Relaxed structures: Fm-3m TiC(100) on P-4m2 AlInP2(100) [zincblende (110)]

12 cells of TiC(100) on 5 of AlInP2(100), with [02-1] along [02-1]; the film is strained by +3.4% and −2.0% in the plane and −0.1% along its normal. The learned potential PET-MAD placed the film on the substrate, for up to three pairs of terminations. DFT then relaxed up to 6 Å on each side of the interface, with the rest of the substrate held and the rest of the film rigid, and the same atoms of each slab alone.

The strained slab of Fm-3m TiC(100) alone (72 C and 72 Ti atoms), relaxed in r2SCAN+rVV10:
144
Lattice="-7.9992 5.688 0 -3.9996 -11.3759 0 0 0 24" pbc="T T F"
C -3.792 -9.394 6.59
C -6.792 -8.446 6.59
C -2.792 -6.55 6.59
C -5.792 -5.602 6.59
C -8.792 -4.654 6.59
C -1.792 -3.706 6.59
C -4.792 -2.758 6.59
C -7.792 -1.81 6.59
C -0.792 -0.862 6.59
C -3.792 0.086 6.59
C -6.792 1.034 6.59
C -5.792 3.878 6.59
Ti -4.791 -7.497 6.691
Ti -7.791 -6.549 6.691
Ti -10.791 -5.601 6.691
Ti -3.791 -4.653 6.691
Ti -6.791 -3.705 6.691
Ti -9.791 -2.757 6.691
Ti -2.791 -1.809 6.691
Ti -5.791 -0.861 6.691
Ti -8.791 0.087 6.691
Ti -1.791 1.035 6.691
Ti -4.791 1.983 6.691
Ti -7.791 2.931 6.691
Ti -3.791 -9.393 8.787
Ti -6.791 -8.445 8.787
C -4.791 -7.497 8.758
C -7.791 -6.55 8.758
Ti -2.791 -6.549 8.787
C -10.791 -5.602 8.758
Ti -5.791 -5.601 8.787
Ti -8.791 -4.653 8.787
C -3.791 -4.654 8.758
C -6.791 -3.706 8.758
Ti -1.792 -3.705 8.787
C -9.791 -2.758 8.758
Ti -4.791 -2.757 8.787
Ti -7.791 -1.809 8.787
C -2.791 -1.81 8.758
C -5.791 -0.862 8.758
Ti -0.792 -0.861 8.787
C -8.791 0.086 8.758
Ti -3.791 0.087 8.787
Ti -6.791 1.035 8.787
C -1.791 1.034 8.758
C -4.791 1.982 8.758
C -7.791 2.93 8.758
Ti -5.791 3.879 8.787
C -3.791 -9.394 10.913
C -6.791 -8.446 10.913
Ti -4.791 -7.498 10.929
Ti -7.791 -6.55 10.929
C -2.791 -6.55 10.913
Ti -10.79 -5.602 10.929
C -5.791 -5.602 10.913
C -8.791 -4.654 10.913
Ti -3.791 -4.654 10.929
Ti -6.791 -3.706 10.929
C -1.791 -3.706 10.913
Ti -9.791 -2.758 10.929
C -4.791 -2.758 10.913
C -7.791 -1.81 10.913
Ti -2.791 -1.81 10.929
Ti -5.791 -0.862 10.929
C -0.792 -0.862 10.913
Ti -8.791 0.086 10.929
C -3.791 0.086 10.913
C -6.791 1.034 10.913
Ti -1.791 1.034 10.929
Ti -4.791 1.982 10.929
Ti -7.791 2.93 10.929
C -5.791 3.878 10.913
Ti -3.791 -9.393 13.076
Ti -6.791 -8.445 13.076
C -4.791 -7.499 13.084
C -7.79 -6.551 13.084
Ti -2.791 -6.549 13.076
C -10.79 -5.603 13.084
Ti -5.791 -5.601 13.076
Ti -8.79 -4.653 13.076
C -3.791 -4.655 13.084
C -6.79 -3.707 13.084
Ti -1.791 -3.705 13.076
C -9.79 -2.759 13.084
Ti -4.791 -2.757 13.076
Ti -7.791 -1.809 13.076
C -2.791 -1.811 13.084
C -5.791 -0.863 13.084
Ti -0.791 -0.861 13.076
C -8.79 0.085 13.084
Ti -3.791 0.087 13.076
Ti -6.791 1.035 13.076
C -1.791 1.033 13.084
C -4.791 1.981 13.084
C -7.79 2.929 13.084
Ti -5.791 3.879 13.076
C -3.793 -9.395 15.231
C -6.793 -8.447 15.231
Ti -4.79 -7.496 15.215
C -2.793 -6.551 15.231
Ti -7.79 -6.548 15.215
Ti -10.789 -5.6 15.215
C -5.793 -5.603 15.231
C -8.793 -4.655 15.231
Ti -3.79 -4.652 15.215
Ti -6.79 -3.704 15.215
C -1.793 -3.707 15.231
Ti -9.79 -2.756 15.215
C -4.793 -2.759 15.231
C -7.793 -1.811 15.231
Ti -2.79 -1.808 15.215
Ti -5.79 -0.86 15.215
C -0.793 -0.863 15.231
Ti -8.79 0.088 15.215
C -3.793 0.085 15.231
C -6.793 1.033 15.231
Ti -1.79 1.036 15.215
Ti -4.79 1.984 15.215
Ti -7.79 2.932 15.215
C -5.793 3.877 15.231
Ti -3.791 -9.393 17.298
Ti -6.791 -8.445 17.298
Ti -2.791 -6.549 17.298
Ti -5.791 -5.601 17.298
Ti -8.791 -4.653 17.298
Ti -1.791 -3.705 17.298
Ti -4.791 -2.757 17.298
Ti -7.791 -1.809 17.298
Ti -0.791 -0.861 17.298
Ti -3.791 0.087 17.298
Ti -6.791 1.035 17.298
Ti -5.791 3.879 17.298
C -4.792 -7.498 17.396
C -7.791 -6.55 17.396
C -10.791 -5.602 17.396
C -3.792 -4.654 17.396
C -6.792 -3.706 17.396
C -9.791 -2.758 17.396
C -2.792 -1.81 17.396
C -5.792 -0.862 17.396
C -8.791 0.086 17.396
C -1.792 1.034 17.396
C -4.792 1.982 17.396
C -7.791 2.93 17.396

The interface (25 Al, 72 C, 25 In, 50 P and 72 Ti atoms), relaxed in r2SCAN+rVV10:
244
Lattice="-7.9992 5.688 0 -3.9996 -11.3759 0 0 0 44.8" pbc="T T F"
P -4.002 -9.929 6.718
P -8.002 -4.241 6.718
P -4.002 -4.241 6.718
P -8.002 1.447 6.718
P -4.002 1.447 6.718
Al -6.002 -8.902 7.392
Al -10.001 -3.214 7.392
Al -6.002 -3.214 7.392
Al -2.002 -3.214 7.392
Al -6.002 2.474 7.392
In -3.998 -11.355 8.842
In -7.998 -5.667 8.842
In -3.998 -5.667 8.842
In -7.998 0.021 8.842
In -3.998 0.021 8.842
P -5.999 -7.213 9.01
P -9.999 -1.525 9.01
P -5.999 -1.525 9.01
P -2 -1.525 9.01
P -5.999 4.163 9.01
P -3.999 -9.85 10.929
P -7.998 -4.162 10.929
P -3.999 -4.162 10.929
P -7.998 1.526 10.929
P -3.999 1.526 10.929
Al -5.998 -8.547 10.987
Al -9.998 -2.859 10.987
Al -5.998 -2.859 10.987
Al -1.998 -2.859 10.987
Al -5.998 2.829 10.987
P -5.999 -7.238 12.959
In -7.999 -5.688 12.959
In -4 -5.688 12.959
P -9.999 -1.55 12.959
P -5.999 -1.55 12.959
P -2 -1.55 12.959
In -7.999 0 12.959
In -4 0 12.959
In 0 0 12.959
P -5.999 4.138 12.959
P -4 -9.826 14.958
Al -5.999 -8.532 14.958
P -7.999 -4.138 14.958
P -4 -4.138 14.958
Al -9.999 -2.844 14.958
Al -5.999 -2.844 14.958
Al -2 -2.844 14.958
P -7.999 1.55 14.958
P -4 1.55 14.958
Al -5.999 2.844 14.958
P -5.999 -7.238 16.958
In -7.999 -5.688 16.958
In -4 -5.688 16.958
P -9.999 -1.55 16.958
P -5.999 -1.55 16.958
P -2 -1.55 16.958
In -7.999 0 16.958
In -4 0 16.958
In 0 0 16.958
P -5.999 4.138 16.958
P -4 -9.826 18.958
Al -5.999 -8.532 18.958
P -7.999 -4.138 18.958
P -4 -4.138 18.958
Al -9.999 -2.844 18.958
Al -5.999 -2.844 18.958
Al -2 -2.844 18.958
P -7.999 1.55 18.958
P -4 1.55 18.958
Al -5.999 2.844 18.958
P -5.966 -7.194 20.902
P -9.98 -1.563 20.933
P -6.02 -1.491 20.9
P -5.98 4.128 20.913
In -8.003 5.613 20.904
In -7.989 -5.679 20.973
In -3.952 -5.671 20.978
P -2.01 -1.591 21.037
In -3.98 -0.002 20.966
In -8.034 0.054 21.017
P -3.979 -9.886 22.875
Al -5.879 -8.492 22.864
Al -9.962 -2.932 22.872
Al -6.04 -2.79 22.868
P -3.936 1.642 22.904
Al -6.003 2.85 22.907
P -7.948 -4.181 23.022
P -4.029 -4.074 22.962
Al -2.039 -2.836 23.111
P -8.028 1.58 23.085
In -7.824 -6.11 24.71
P -10.017 -1.655 24.76
In -3.99 -11.289 24.927
P -5.731 -7.42 24.923
In -3.804 -5.653 24.886
P -5.918 -1.607 24.86
In -8 -0.222 24.906
P -6.009 4.088 24.853
In -4.194 0.288 24.974
P -2.051 -1.531 25.339
C -2.068 -2.127 27.092
C -4.085 1.633 27.116
C -5.003 -10.61 27.238
C -3.138 -4.992 27.159
Ti -6.019 -8.741 27.285
C -7.159 -6.809 27.339
C -6.082 -4.031 27.349
Ti -10.105 -1.228 27.317
C -8.051 -0.196 27.255
Ti -5.112 3.581 27.325
C -4.056 -7.824 27.395
C -10.069 -5.879 27.407
Ti -5.149 -5.929 27.439
C -9.034 -3.093 27.376
Ti -4.142 -3.097 27.39
Ti -7.029 -2.161 27.359
C -5.022 -1.162 27.417
Ti -3.086 -0.226 27.449
Ti -9.031 1.654 27.389
C -7.107 2.585 27.366
Ti -8.014 4.497 27.432
Ti -8.104 -4.941 27.522
Ti -11.037 -4.011 27.468
Ti -6.078 0.721 27.453
C -6.092 -8.769 29.442
C -4.06 -3.087 29.449
C -9.099 1.658 29.433
Ti -4.081 -7.812 29.502
Ti -7.093 -6.89 29.512
Ti -10.075 -5.924 29.542
C -5.08 -5.92 29.489
C -8.074 -4.967 29.534
Ti -3.079 -4.981 29.499
C -11.076 -4.023 29.508
Ti -6.076 -4.024 29.538
Ti -9.068 -3.051 29.533
C -7.071 -2.115 29.48
Ti -2.07 -2.128 29.518
C -10.067 -1.171 29.474
Ti -5.08 -1.183 29.518
Ti -8.094 -0.25 29.496
C -3.048 -0.228 29.484
C -6.065 0.721 29.482
Ti -1.075 0.721 29.509
Ti -4.06 1.678 29.524
Ti -7.055 2.611 29.508
C -5.072 3.543 29.471
C -8.087 4.504 29.477
C -4.079 -7.815 31.649
C -7.074 -6.871 31.644
C -10.074 -5.925 31.649
C -3.076 -4.974 31.624
C -6.069 -4.019 31.643
C -2.072 -2.131 31.617
Ti -10.078 -1.178 31.65
C -5.067 -1.18 31.645
C -8.073 -0.223 31.628
C -1.072 0.721 31.633
Ti -9.068 1.659 31.648
C -4.072 1.659 31.625
C -7.08 2.607 31.642
Ti -6.07 -8.763 31.651
Ti -5.073 -5.926 31.656
Ti -8.075 -4.973 31.663
Ti -11.082 -4.021 31.654
C -9.073 -3.069 31.653
Ti -4.071 -3.08 31.654
Ti -7.07 -2.126 31.657
Ti -3.076 -0.233 31.655
Ti -6.079 0.715 31.655
Ti -5.076 3.558 31.658
Ti -8.075 4.503 31.657
C -6.073 -8.765 33.808
Ti -4.074 -7.815 33.8
Ti -7.074 -6.867 33.8
Ti -10.073 -5.919 33.8
C -5.074 -5.921 33.808
C -8.073 -4.974 33.808
Ti -3.074 -4.971 33.8
C -11.073 -4.026 33.808
Ti -6.074 -4.023 33.8
Ti -9.073 -3.075 33.8
C -4.074 -3.078 33.808
C -7.073 -2.129 33.808
Ti -2.074 -2.127 33.8
C -10.073 -1.181 33.808
Ti -5.074 -1.179 33.8
Ti -8.073 -0.231 33.8
C -3.074 -0.234 33.808
C -6.073 0.714 33.808
Ti -1.074 0.717 33.8
C -9.073 1.662 33.808
Ti -4.074 1.665 33.8
Ti -7.074 2.613 33.8
C -5.074 3.558 33.808
C -8.073 4.506 33.808
Ti -6.073 -8.762 35.939
Ti -5.073 -5.919 35.939
Ti -8.073 -4.971 35.939
Ti -11.072 -4.023 35.939
Ti -4.073 -3.075 35.939
Ti -7.073 -2.127 35.939
Ti -10.072 -1.179 35.939
Ti -3.073 -0.231 35.939
Ti -6.073 0.717 35.939
Ti -9.072 1.665 35.939
Ti -5.073 3.561 35.939
Ti -8.073 4.509 35.939
C -4.076 -7.817 35.956
C -7.076 -6.869 35.956
C -10.075 -5.921 35.956
C -3.076 -4.973 35.956
C -6.076 -4.025 35.956
C -9.076 -3.077 35.956
C -2.076 -2.129 35.956
C -5.076 -1.181 35.956
C -8.076 -0.233 35.956
C -1.076 0.715 35.956
C -4.076 1.663 35.956
C -7.076 2.611 35.956
Ti -4.074 -7.816 38.022
Ti -7.074 -6.867 38.022
Ti -10.073 -5.92 38.022
Ti -3.074 -4.972 38.022
Ti -6.074 -4.024 38.022
Ti -9.074 -3.075 38.022
Ti -2.074 -2.127 38.022
Ti -5.074 -1.179 38.022
Ti -8.074 -0.231 38.022
Ti -1.074 0.717 38.022
Ti -4.074 1.665 38.022
Ti -7.074 2.612 38.022
C -6.074 -8.765 38.12
C -5.075 -5.921 38.12
C -8.074 -4.973 38.12
C -11.074 -4.025 38.12
C -4.075 -3.077 38.12
C -7.074 -2.129 38.12
C -10.074 -1.181 38.12
C -3.075 -0.233 38.12
C -6.074 0.715 38.12
C -9.074 1.663 38.12
C -5.075 3.559 38.12
C -8.074 4.507 38.12
